Relaxed surfaces of CsSb24Ti17NbBa5 (Fmm2)

Miller indices refer to the conventional cell with roughly a = 5.9 Å, b = 10.2 Å, c = 78.9 Å. A slab's termination, or an adsorbate's site, needn't be the most stable one. Unless it was free, the lattice is the bulk crystal's, which may come from another functional.

A (133) slab (20 Ba, 4 Cs, 4 Nb, 96 Sb and 68 Ti atoms), relaxed in r2SCAN+rVV10 with the first 75 atoms held:
192
Lattice="10.2359 0 0 2.5363 39.7203 0 0 0 28.1302" pbc="T T F"
Cs 2.597 38.407 12.238
Ba 7.73 12.25 12.274
Sb 4.332 12.974 12.33
Ba 5.163 25.3 12.252
Sb 1.764 26.036 12.312
Sb 9.438 39.619 12.344
Sb 0.892 12.968 12.379
Sb 8.562 26.031 12.357
Sb 5.992 39.612 12.402
Ti 5.179 2.064 12.616
Ti 2.612 15.146 12.598
Ti 10.281 28.21 12.578
Sb 5.163 28.783 12.642
Sb 10.297 2.536 12.668
Sb 7.73 15.722 12.662
Sb 3.495 4.285 12.824
Sb 11.153 17.362 12.827
Sb 8.582 30.421 12.815
Sb 11.981 30.419 12.836
Sb 6.862 4.276 12.903
Sb 4.307 17.358 12.864
Sb 10.297 5.881 13.043
Sb 7.73 19.002 13.03
Sb 5.163 32.099 13.014
Ti 5.179 6.514 13.114
Ti 2.612 19.573 13.094
Ti 10.281 32.623 13.072
Sb 3.478 8.71 13.35
Sb 4.332 21.75 13.313
Sb 8.577 34.804 13.314
Sb 11.986 34.803 13.319
Sb 6.879 8.708 13.369
Ba 10.297 9.408 13.438
Sb 11.128 21.744 13.361
Ba 7.73 22.486 13.42
Ba 5.163 35.688 13.415
Ti 2.612 28.046 14.042
Ti 7.73 28.077 14.046
Ti 2.627 1.946 14.085
Ti 7.745 1.9 14.079
Ti 5.179 14.982 14.062
Ti 10.297 15.019 14.066
Ti 7.73 32.45 14.535
Ti 2.612 32.459 14.536
Nb 2.627 6.32 14.574
Ti 7.745 6.35 14.578
Ti 5.179 19.409 14.557
Ti 10.297 19.372 14.553
Ba 2.627 11.923 15.202
Ba 10.297 24.972 15.18
Sb 6.898 25.708 15.24
Cs 7.73 38.08 15.165
Sb 6.025 12.641 15.307
Sb 9.465 12.646 15.258
Sb 3.46 25.703 15.285
Sb 4.335 39.291 15.271
Sb 11.125 39.284 15.33
Ti 10.312 1.736 15.543
Ti 7.745 14.819 15.526
Ti 5.179 27.882 15.506
Sb 5.194 2.208 15.596
Sb 2.627 15.395 15.59
Sb 10.297 28.456 15.57
Sb 3.479 30.093 15.743
Sb 1.759 3.948 15.831
Sb 8.629 3.957 15.752
Sb 6.05 17.034 15.755
Sb 9.441 17.03 15.792
Sb 6.878 30.091 15.764
Sb 10.297 31.772 15.941
Sb 5.194 5.554 15.971
Ti 10.312 6.187 16.042
Sb 2.627 18.675 15.957
Ti 7.745 19.245 16.021
Ti 5.179 32.295 16
Ti 10.483 15.622 8.538
Ti 7.927 28.694 8.515
Ti 7.536 2.463 8.577
Cs 7.3 38.708 8.887
Nb 2.713 6.945 9.016
Ti 7.54 7.061 9.039
Ti 5.077 20.046 9.015
Ti 10.517 19.978 8.981
Ti 2.46 33.107 8.985
Ti 7.912 33.107 8.991
Sb 1.415 0.429 9.125
Sb 6.767 26.404 9.141
Sb 9.352 13.322 9.167
Sb 8.639 0.134 9.326
Ba 2.424 12.529 9.394
Sb 5.939 13.348 9.41
Ba 10.067 25.556 9.375
Sb 3.37 26.409 9.403
Sb 8.611 4.718 9.503
Sb 5.994 17.671 9.596
Sb 3.402 30.744 9.575
Sb 6.776 30.802 9.627
Sb 1.786 4.583 9.719
Sb 9.33 17.725 9.66
Ti 7.691 15.453 9.827
Ti 5.113 28.539 9.81
Sb 10.227 28.954 9.828
Ti 10.208 2.486 9.868
Sb 5.189 2.61 9.86
Sb 2.556 15.918 9.853
Sb 9.47 22.111 10.099
Sb 5.156 6.44 10.219
Sb 2.635 19.454 10.212
Sb 10.282 32.632 10.204
Sb 3.427 35.204 10.233
Sb 6.875 35.189 10.202
Ti 10.319 6.848 10.274
Sb 1.765 9.118 10.261
Sb 8.617 9.121 10.266
Ti 7.701 19.918 10.262
Sb 6.002 22.154 10.294
Ti 5.131 32.971 10.252
Ba 5.21 9.88 10.627
Ba 2.6 22.911 10.618
Ba 10.235 36.181 10.721
Ti 2.554 2.205 11.095
Ti 5.146 15.385 11.084
Ti 2.578 28.449 11.063
Ti 7.696 28.391 11.131
Ti 7.732 2.281 11.163
Ti 10.265 15.322 11.154
Ti 2.616 6.677 11.61
Ti 5.183 19.668 11.619
Ti 10.298 19.727 11.611
Ti 2.608 32.749 11.599
Ti 7.722 32.777 11.604
Nb 7.731 6.641 11.66
Sb 1.782 8.388 16.302
Sb 9.468 21.401 16.265
Sb 6.899 34.451 16.257
Ba 10.254 35.371 16.339
Sb 8.617 8.375 16.411
Ba 5.152 9.074 16.427
Ba 2.569 22.164 16.378
Sb 3.418 34.455 16.415
Sb 5.995 21.392 16.46
Ti 2.669 1.566 17.012
Ti 5.173 14.717 16.997
Ti 7.742 27.664 17.047
Ti 2.603 27.776 16.977
Ti 7.711 1.664 17.094
Ti 10.312 14.597 17.068
Nb 7.788 5.911 17.53
Ti 2.675 6.017 17.469
Ti 2.603 32.012 17.518
Ti 7.756 32.114 17.53
Ti 5.183 18.945 17.55
Ti 10.33 19.069 17.556
Ba 7.833 11.581 18.07
Ba 5.26 24.634 18.051
Sb 5.185 28.159 18.34
Sb 9.291 39.078 18.304
Ti 5.207 1.655 18.417
Sb 10.351 1.994 18.351
Sb 4.333 12.283 18.371
Ti 2.623 14.571 18.407
Sb 7.756 15.103 18.361
Sb 1.759 25.349 18.356
Ti 10.289 27.639 18.386
Sb 8.594 25.495 18.526
Cs 2.589 37.888 18.455
Sb 0.925 12.431 18.555
Sb 6.26 38.961 18.585
Sb 10.385 5.278 18.711
Sb 11.046 16.649 18.737
Sb 7.793 18.314 18.678
Sb 8.469 29.707 18.728
Sb 5.211 31.376 18.66
Ti 5.319 5.54 18.786
Ti 2.648 18.674 18.779
Ti 10.302 31.727 18.752
Sb 3.323 3.692 18.893
Sb 7.123 3.539 19.025
Sb 4.473 16.678 19.084
Sb 4.297 21.043 19.138
Sb 1.903 29.742 19.053
Sb 11.904 34.075 19.122
Ba 5.515 34.824 19.246
Sb 6.784 7.948 19.265
Ba 8.177 21.793 19.329
Ba 10.769 8.716 19.365
Sb 8.89 33.843 19.518
Ti 2.45 1.371 19.624
Sb 3.865 7.64 19.597
Ti 5.432 14.343 19.607
Sb 11.474 20.746 19.594
Ti 2.863 27.409 19.588

A (131) slab (20 Ba, 4 Cs, 4 Nb, 96 Sb and 68 Ti atoms), relaxed in r2SCAN+rVV10 with the first 92 atoms held:
192
Lattice="10.2359 0 0 -2.5666 39.5012 0 0 0 30.2789" pbc="T T F"
Sb 6.871 0.994 12.495
Cs -2.536 39.28 12.479
Sb 3.425 0.992 12.554
Ti 5.148 3.174 12.606
Sb 0.03 3.649 12.624
Sb 3.465 5.404 12.649
Sb 6.831 5.401 12.729
Sb 0.03 7.013 12.749
Ti 5.148 7.649 12.773
Sb 3.448 9.856 12.846
Sb 6.849 9.855 12.865
Ba 0.03 10.558 12.882
Ti 0.03 16.201 13.092
Ti 5.148 16.164 13.091
Ti 0.03 20.578 13.255
Ti 5.148 20.616 13.257
Ba 0.03 26.21 13.466
Sb 3.429 26.946 13.516
Sb 6.867 26.948 13.471
Ti 5.148 29.135 13.575
Sb 0.03 29.712 13.596
Sb 3.448 31.358 13.647
Sb 6.848 31.357 13.668
Sb 0.03 33.047 13.721
Ti 5.148 33.573 13.74
Sb 3.444 35.766 13.82
Sb 6.853 35.765 13.825
Ba 0.03 36.655 13.855
Ti 7.715 3.119 14.078
Ti 2.597 3.166 14.08
Nb 2.597 7.564 14.244
Ti 7.715 7.594 14.245
Ba 2.597 13.197 14.454
Sb -0.801 13.923 14.457
Sb 5.995 13.921 14.506
Ti 7.715 16.109 14.563
Sb 2.597 16.689 14.584
Sb 6.019 18.336 14.627
Sb -0.826 18.334 14.664
Sb 2.597 19.987 14.707
Ti 7.715 20.561 14.729
Sb -0.801 22.747 14.786
Sb 5.995 22.746 14.835
Ba 2.597 23.49 14.838
Ti 2.597 29.112 15.048
Ti 7.715 29.081 15.047
Ti 2.597 33.509 15.212
Ti 7.715 33.518 15.212
Sb 1.768 0.884 15.439
Cs 2.597 39.17 15.423
Sb 8.559 0.882 15.498
Ti 0.045 3.064 15.55
Sb 5.163 3.539 15.568
Sb 8.598 5.294 15.593
Sb 1.729 5.291 15.673
Sb 5.163 6.903 15.693
Ti 0.045 7.539 15.717
Sb 1.746 9.745 15.809
Sb 8.581 9.746 15.79
Ba 5.163 10.449 15.826
Ti 0.045 16.054 16.035
Ti 5.163 16.091 16.036
Ti 0.045 20.506 16.201
Ti 5.163 20.468 16.2
Ba 5.163 26.1 16.41
Sb 1.764 26.838 16.415
Sb -1.674 26.836 16.46
Ti 0.045 29.026 16.519
Sb 5.163 29.602 16.54
Sb -1.654 31.248 16.591
Sb 1.745 31.247 16.612
Sb 5.163 32.937 16.665
Ti 0.045 33.463 16.684
Sb -1.659 35.656 16.764
Sb 1.75 35.656 16.769
Ba 5.163 36.545 16.799
Ti 2.612 3.009 17.022
Ti 7.73 3.056 17.024
Ti 2.612 7.484 17.189
Nb 7.73 7.454 17.188
Ba 7.73 13.087 17.398
Sb 0.892 13.811 17.45
Sb 4.332 13.813 17.401
Ti 2.612 15.999 17.507
Sb 7.73 16.579 17.528
Sb 0.917 18.226 17.571
Sb 4.307 18.224 17.608
Sb 7.73 19.877 17.651
Ti 2.612 20.451 17.673
Sb 4.332 22.637 17.73
Sb 0.892 22.636 17.779
Ba 7.73 23.38 17.782
Ti 7.456 3.284 8.529
Ti 7.353 7.902 8.706
Sb 1.376 1.324 9.215
Cs 2.113 39.254 9.165
Sb 8.507 5.595 9.255
Ti 7.519 29.279 9.444
Ti 2.821 29.383 9.414
Sb 8.625 1.052 9.451
Sb 1.801 5.557 9.703
Sb 1.624 9.781 9.692
Sb 8.504 10.041 9.73
Ti -0.022 3.467 9.793
Sb 5.136 3.487 9.826
Sb 5.062 7.382 9.932
Ti -0.023 7.703 9.951
Ba 4.815 10.846 9.987
Sb 1.643 27.17 10.239
Sb -1.745 27.022 10.38
Sb -1.849 31.529 10.412
Ti -0.178 16.3 10.478
Sb 1.863 31.528 10.459
Ti 5.43 20.575 10.61
Ba 4.895 26.202 10.616
Sb 1.504 35.702 10.62
Ti -0.029 29.348 10.702
Sb -1.448 35.793 10.742
Sb 5.148 29.707 10.773
Ti 2.525 3.215 11.038
Sb 5.132 33.316 10.973
Ti 0.009 33.458 10.971
Ti 7.695 3.298 11.124
Ba 5.092 36.788 11.051
Sb 4.331 14.263 11.233
Ti 2.552 7.707 11.261
Nb 7.664 7.673 11.318
Sb 0.874 14.025 11.357
Sb 0.827 18.52 11.442
Sb 4.347 18.388 11.516
Sb 4.335 22.808 11.5
Ba 7.656 13.269 11.584
Ti 2.583 16.257 11.722
Sb 7.708 16.721 11.787
Sb 7.717 20.131 11.932
Ti 2.59 20.608 11.918
Sb 0.918 22.796 11.871
Ba 7.756 23.599 11.928
Ti 2.577 29.224 12.08
Ti 7.698 29.239 12.089
Ti 7.698 33.608 12.233
Ti 2.588 33.618 12.251
Ti 2.606 28.962 18.019
Ti 7.725 29.023 18.033
Ti 2.625 33.395 18.163
Ti 7.728 33.369 18.173
Sb 6.774 0.813 18.419
Ti 5.213 3.007 18.362
Sb 0.107 3.379 18.353
Sb 0.055 6.917 18.509
Ti 5.208 7.439 18.53
Sb 3.597 0.705 18.692
Sb 6.887 5.2 18.725
Ba -0.02 10.383 18.736
Cs 7.656 39.17 18.663
Sb 3.551 5.177 18.789
Sb 6.852 9.572 18.824
Sb 3.472 9.637 18.975
Ti 0.066 16.017 19.036
Ti 5.201 15.973 18.971
Ti 0.082 20.334 19.139
Ti 5.222 20.397 19.183
Ti 5.181 29.108 19.308
Sb 0.078 29.444 19.274
Ba 0.088 26.046 19.356
Sb 6.715 26.763 19.4
Sb 0.068 32.904 19.488
Ti 2.441 2.911 19.621
Ti 5.189 33.281 19.552
Ba 0.247 36.519 19.553
Nb 2.391 7.335 19.793
Sb 3.664 26.929 19.762
Sb 3.335 31.087 19.766
Sb 7.009 31.078 19.859
Sb 3.534 35.518 19.948
Sb 6.916 35.541 19.914
Ba 2.82 12.954 20.293
Ti 7.78 16.007 20.33
Sb 2.65 16.404 20.315
Sb -0.745 13.755 20.352
Sb 2.668 19.918 20.455
Ti 7.812 20.249 20.507
Sb 6.124 13.782 20.69
Sb 5.986 18.179 20.732
Ba 2.998 23.388 20.667
Sb -0.709 22.552 20.846
Ti 2.445 33.283 20.815
Ti 7.934 33.302 20.822
Sb -0.657 18.039 20.868
Sb 6.164 22.259 21.019
Ti 4.948 15.974 21.621
Ti 0.34 20.291 21.762

A (012) slab (15 Ba, 3 Cs, 3 Nb, 72 Sb and 51 Ti atoms), relaxed in r2SCAN+rVV10 with the first 64 atoms held:
144
Lattice="5.9185 0 0 -2.9592 40.7679 0 0 0 31.2097" pbc="T T F"
Ti 2.959 12.089 12.609
Sb 2.959 18.902 12.643
Sb 0 5.514 12.677
Sb 0 12.615 12.745
Ba 0 33.182 12.792
Ti 1.48 3.167 12.937
Ti 4.439 3.167 12.937
Sb 2.959 27.621 13.123
Sb 2.959 0.789 13.153
Ti -1.48 25.259 13.378
Ti 1.48 25.259 13.378
Cs 2.959 35.672 13.435
Sb 0 15.811 13.57
Sb 2.959 9.517 13.67
Ti 2.959 16.331 13.704
Sb 0 22.92 13.678
Sb 2.959 31.895 14.217
Sb 2.959 5.095 14.3
Ti 0 39.007 14.296
Ba 0 19.205 14.446
Sb 2.959 39.422 14.403
Ti -1.48 29.559 14.488
Ti 1.48 29.559 14.488
Sb 0 27.203 14.744
Sb 2.959 13.781 14.822
Ti 1.48 11.417 15.067
Ti 4.439 11.417 15.067
Ba 2.959 21.787 15.113
Sb 0 1.913 15.244
Nb 2.959 2.501 15.396
Sb 0 9.079 15.369
Sb 0 36.433 15.35
Sb 2.959 18.068 15.877
Ti 0 24.653 15.852
Sb 0 31.472 15.856
Sb 2.959 25.181 15.989
Ba 0 5.349 16.131
Ti 1.48 15.73 16.18
Ti 4.439 15.73 16.18
Sb 0 13.367 16.425
Sb 0 40.685 16.531
Ba 2.959 7.959 16.805
Sb 2.959 28.412 16.823
Ti -1.48 38.325 16.751
Ti 1.48 38.325 16.751
Sb 0 22.084 16.916
Ti 0 28.913 16.952
Sb 2.959 35.991 17.06
Ti 0 10.816 17.543
Sb 2.959 4.241 17.611
Sb 0 17.629 17.577
Sb 2.959 11.342 17.678
Ba 2.959 31.908 17.726
Ti 1.48 1.893 17.87
Ti 4.439 1.893 17.87
Sb 0 26.348 18.057
Sb 2.959 40.283 18.086
Ti -1.48 23.986 18.311
Ti 1.48 23.986 18.311
Cs 0 34.398 18.368
Sb 2.959 14.537 18.503
Sb 0 8.244 18.603
Ti 0 15.057 18.638
Sb 2.959 21.646 18.611
Sb 0 28.871 7.685
Cs 0 36.625 8.338
Sb 2.959 24.444 8.382
Ti -1.413 26.719 8.679
Ti 1.413 26.719 8.679
Sb 0 10.789 8.838
Sb 2.959 17.372 8.755
Ti 0 17.543 8.912
Sb 0 32.942 9.288
Ti -1.337 30.516 9.543
Ti 1.337 30.516 9.543
Sb 0 6.24 9.621
Ba 2.959 20.611 9.604
Ti 2.959 40.276 9.568
Sb 0 40.687 9.632
Sb 0 15.036 9.682
Sb 2.959 28.431 10.003
Sb 2.959 10.398 10.148
Ba 0 23.204 10.138
Ti 1.376 12.691 10.3
Ti 4.542 12.691 10.3
Sb 2.959 37.732 10.316
Sb 2.959 3.082 10.425
Sb 2.959 32.681 10.441
Nb 0 3.691 10.516
Sb 0 19.492 10.801
Ti 2.959 25.857 10.979
Ba 2.959 6.611 11.101
Sb 0 26.402 11.116
Ti 1.458 17.046 11.204
Ti 4.46 17.046 11.204
Sb 2.959 14.677 11.399
Sb 0 1.181 11.623
Ti -1.489 39.58 11.846
Ti 1.489 39.58 11.846
Ba 0 9.194 11.884
Sb 2.959 23.319 11.992
Sb 0 29.756 11.963
Ti 2.959 30.248 12.066
Sb 0 37.254 12.096
Sb 0 30.649 19.053
Sb 0 3.853 19.241
Ti 2.959 37.641 19.195
Sb 0 38.07 19.278
Ba 2.959 17.961 19.361
Ti -1.495 28.342 19.404
Ti 1.495 28.342 19.404
Sb 2.959 25.941 19.693
Sb 0 12.469 19.848
Ti 1.501 10.1 20.043
Ti 4.417 10.1 20.043
Sb 2.959 0.685 20.102
Ba 0 20.507 20.097
Nb 0 1.266 20.274
Sb 2.959 7.649 20.454
Ti 2.959 23.433 20.779
Sb 0 24.019 20.772
Sb 2.959 35.156 20.79
Ti 1.583 14.457 20.947
Ti 4.336 14.457 20.947
Sb 2.959 30.266 20.935
Ba 2.959 3.903 21.143
Sb 0 16.748 21.099
Sb 2.959 39.412 21.286
Sb 2.959 12.111 21.561
Sb 2.959 20.911 21.583
Ba 0 6.552 21.667
Sb 0 27.313 21.653
Ti 2.959 27.709 21.676
Ti -1.333 37.301 21.717
Ti 1.333 37.301 21.717
Sb 0 34.89 22.057
Ti 2.959 9.605 22.336
Ba 0 31.27 22.264
Sb 2.959 16.359 22.408
Ti 1.527 0.453 22.533
Ti 4.391 0.453 22.533
Sb 0 9.788 22.495
Sb 0 2.738 22.888
Sb 0 39.053 23.495
